Relaxed structures: In0.375Ga0.625As0.625P0.375/Al0.0625Ga0.9375As0.3125P0.6875 on GaAs(001)

Each layer is strained to the substrate's lattice, and an alloy is one quasirandom cell.

Bulk Al0.0625Ga0.9375As0.3125P0.6875, strained in its (001) plane (1 Al, 5 As, 15 Ga and 11 P atoms), relaxed in r2SCAN+rVV10:
32
Lattice="7.9917 0 0 0 7.9917 0 0 0 10.7344" pbc="T T T"
Ga 4.04 0.003 0.622
Ga 3.999 3.993 0.587
Ga 7.989 4.044 0.635
Ga 7.946 7.946 0.668
As 2.013 0 2.008
As 2.013 3.997 2.013
As 5.978 3.998 2.016
P 5.977 7.989 2.01
Ga 2 1.993 3.427
Ga 5.99 1.951 3.388
Ga 2.049 5.999 3.404
Ga 5.942 6.041 3.369
P 4.003 1.989 4.732
P 7.983 1.989 4.731
P 4.003 6.002 4.737
As 7.984 5.999 4.737
Ga 4.003 3.999 6.042
Ga 0 0.044 6.095
Al 7.986 3.948 6.087
Ga 3.996 7.989 6.053
P 2.012 0.003 7.38
P 5.98 0.002 7.38
P 2.014 3.994 7.377
P 5.98 3.994 7.376
Ga 2.052 1.992 8.688
Ga 5.942 1.998 8.675
Ga 2.002 6.001 8.706
Ga 5.99 5.994 8.697
P 4.005 1.99 10.032
As 7.985 1.992 10.03
P 4.003 6.001 10.025
P 7.985 6.002 10.023

A superlattice of the two layers (1 Al, 23 As, 38 Ga, 9 In and 25 P atoms), relaxed in r2SCAN:
96
Lattice="7.9917 0 0 0 7.9917 0 0 0 33.5483" pbc="T T T"
Ga 3.955 0.012 0.72
Ga 0.091 3.941 0.705
Ga 3.942 3.988 0.656
In 0.054 0.053 0.821
As 5.994 3.974 1.963
P 5.861 0.024 2.073
P 2.04 3.976 2.116
P 2.149 0.017 2.259
Ga 2.062 5.956 3.503
In 5.948 6.003 3.548
Ga 2.099 2.036 3.557
In 5.9 1.995 3.611
As 0.115 6.013 4.95
As 0.111 1.98 4.959
P 3.883 2.089 5.116
As 3.895 5.897 5.116
In 3.926 0.043 6.609
Ga 3.945 3.941 6.563
In 0.019 3.999 6.557
In 0.077 7.99 6.615
As 2.085 3.982 8.109
As 5.884 3.978 8.06
P 2 0.013 8.224
As 5.998 0.01 8.186
Ga 1.982 1.983 9.519
Ga 2.031 6.011 9.475
Ga 5.946 5.951 9.525
Ga 6.003 2.037 9.568
P 0.03 2.093 10.843
As 0.025 5.891 10.843
As 3.958 1.986 10.959
As 3.955 6.002 10.966
In 0.032 0.04 12.322
Ga 0.104 3.942 12.302
Ga 3.95 0.002 12.397
Ga 3.906 3.99 12.353
As 6.011 3.976 13.577
P 5.902 0.015 13.675
P 2.074 0.009 13.849
P 1.998 3.978 13.794
Ga 2.008 5.99 15.146
Ga 2.051 1.995 15.189
In 5.941 1.987 15.209
In 5.988 6.003 15.159
As 0.094 1.983 16.66
P 3.896 1.999 16.672
As 0.093 6.008 16.664
As 3.903 5.988 16.679
Ga 3.991 0.053 18.035
Ga 3.952 3.939 18.02
Ga 0.034 3.992 18.041
Ga 7.989 0.004 18.089
P 5.974 0.02 19.385
As 5.98 3.979 19.392
As 2.013 0.018 19.473
As 2.004 3.979 19.476
Ga 5.942 6.042 20.741
Ga 5.989 1.954 20.801
Ga 2.048 5.998 20.834
Ga 1.997 1.995 20.891
P 4.016 6.001 22.142
As 7.969 6 22.142
P 4.012 1.992 22.162
P 7.97 1.991 22.165
Ga 7.985 0.039 23.51
Ga 4.01 4.004 23.463
Al 7.979 3.957 23.506
Ga 4.002 7.985 23.47
P 2.012 3.999 24.794
P 5.981 4 24.8
P 2.01 7.99 24.793
P 5.982 7.991 24.8
Ga 2.049 1.989 26.102
Ga 5.945 1.997 26.089
Ga 2.002 6.005 26.13
Ga 5.992 5.997 26.118
P 4.01 1.986 27.442
P 4.009 6.009 27.439
P 7.98 6.003 27.449
As 7.981 1.993 27.454
Ga 4.007 3.996 28.718
Ga 4.051 0.004 28.782
Ga 7.984 4.047 28.795
Ga 7.938 7.946 28.828
As 2.014 0 30.146
As 2.032 4.002 30.137
P 5.98 -0.001 30.199
As 5.963 4.005 30.174
Ga 2.017 2.001 31.541
Ga 2.068 5.997 31.532
Ga 5.981 1.973 31.566
Ga 5.928 6.03 31.561
P 0.03 2.061 32.836
P 3.972 1.982 32.897
As 0.028 5.934 32.863
P 3.972 6.015 32.928
